Relaxed surfaces of CoTa4C2 (P-3m1)

Miller indices refer to the conventional cell with roughly a = 3.1 Å, c = 10.9 Å. A slab's termination, or an adsorbate's site, needn't be the most stable one. Unless it was free, the lattice is the bulk crystal's, which may come from another functional.

A (0001) slab (4 C, 2 Co and 8 Ta atoms, net moment 0.4 μB), relaxed in r2SCAN with the first 7 atoms held:
14
Lattice="3.0784 0 0 -1.5392 2.6659 0 0 0 36.0591" pbc="T T F"
Co 0 0 6.33
Ta 0 1.777 8.229
C 0 0 9.549
Ta 1.539 0.889 10.77
Ta 0 1.777 13.233
C 0 0 14.464
Ta 1.539 0.889 15.756
Co 0 0 17.801
Ta 0 1.777 19.848
C 0 0 21.14
Ta 1.539 0.889 22.369
Ta 0 1.777 24.84
C 0 0 26.097
Ta 1.539 0.889 27.324

A (0001) slab with O added as an adsorbate (16 C, 8 Co, 1 O and 32 Ta atoms, net moment 1 μB), relaxed in r2SCAN with the first 28 atoms held:
57
Lattice="6.1567 0 0 -3.0784 5.3319 0 0 0 36.0591" pbc="T T F"
Co 0 0 6.33
Co 3.078 0 6.33
Co -1.539 2.666 6.33
Co 1.539 2.666 6.33
Ta 0 1.777 8.229
Ta 3.078 1.777 8.229
Ta -1.539 4.443 8.229
Ta 1.539 4.443 8.229
C 0 0 9.549
C 3.078 0 9.549
C -1.539 2.666 9.549
C 1.539 2.666 9.549
Ta 1.539 0.889 10.77
Ta 4.618 0.889 10.77
Ta 0 3.555 10.77
Ta 3.078 3.555 10.77
Ta 0 1.777 13.233
Ta 3.078 1.777 13.233
Ta -1.539 4.443 13.233
Ta 1.539 4.443 13.233
C 0 0 14.464
C 3.078 0 14.464
C -1.539 2.666 14.464
C 1.539 2.666 14.464
Ta 1.539 0.889 15.756
Ta 4.618 0.889 15.756
Ta 0 3.555 15.756
Ta 3.078 3.555 15.756
Co 0 0 17.796
Co -1.529 2.672 17.796
Co 1.529 2.672 17.796
Co 0 5.32 17.796
Ta 0 1.777 19.843
Ta 3.078 1.777 19.839
Ta -1.539 4.443 19.843
Ta 1.539 4.443 19.843
C 0 0 21.134
C 3.078 0.001 21.131
C 1.54 2.665 21.131
C 4.617 2.665 21.131
Ta 1.539 0.889 22.359
Ta 4.617 0.889 22.359
Ta 0 3.555 22.358
Ta 3.078 3.554 22.359
Ta 0 1.771 24.827
Ta 3.078 1.777 24.838
Ta -1.544 4.446 24.827
Ta 1.544 4.446 24.827
C 0 0 26.042
C 3.078 0.008 26.086
C 1.546 2.662 26.086
C 4.611 2.662 26.086
Ta 0 3.555 27.247
Ta 1.541 0.89 27.348
Ta 4.616 0.89 27.348
Ta 3.078 3.553 27.348
O 3.078 1.777 28.451

A (0001) slab with O added as an adsorbate (16 C, 8 Co, 1 O and 32 Ta atoms), relaxed in r2SCAN with the first 28 atoms held:
57
Lattice="6.1567 0 0 -3.0784 5.3319 0 0 0 36.0591" pbc="T T F"
Co 0 0 6.33
Co 3.078 0 6.33
Co -1.539 2.666 6.33
Co 1.539 2.666 6.33
Ta 0 1.777 8.229
Ta 3.078 1.777 8.229
Ta -1.539 4.443 8.229
Ta 1.539 4.443 8.229
C 0 0 9.549
C 3.078 0 9.549
C -1.539 2.666 9.549
C 1.539 2.666 9.549
Ta 1.539 0.889 10.77
Ta 4.618 0.889 10.77
Ta 0 3.555 10.77
Ta 3.078 3.555 10.77
Ta 0 1.777 13.233
Ta 3.078 1.777 13.233
Ta -1.539 4.443 13.233
Ta 1.539 4.443 13.233
C 0 0 14.464
C 3.078 0 14.464
C -1.539 2.666 14.464
C 1.539 2.666 14.464
Ta 1.539 0.889 15.756
Ta 4.618 0.889 15.756
Ta 0 3.555 15.756
Ta 3.078 3.555 15.756
Co 0 0 17.796
Co -1.538 2.666 17.796
Co 1.538 2.666 17.796
Co 0 5.331 17.796
Ta 0 1.778 19.845
Ta 3.078 1.777 19.843
Ta -1.539 4.443 19.845
Ta 1.539 4.443 19.845
C 0 0 21.137
C 3.078 0.001 21.135
C 1.54 2.666 21.135
C 4.617 2.666 21.135
Ta 1.539 0.889 22.367
Ta 4.617 0.889 22.367
Ta 0 3.555 22.364
Ta 3.078 3.555 22.367
Ta 0 1.789 24.828
Ta -1.529 4.437 24.828
Ta 1.529 4.437 24.828
Ta 3.078 1.777 24.853
C 0 0 25.995
C 3.078 0 26.093
C -1.539 2.666 26.093
C 1.539 2.666 26.093
Ta 0 3.555 27.29
Ta 1.499 0.866 27.357
Ta 4.657 0.866 27.357
Ta 3.078 3.601 27.357
O 0 0 28.523
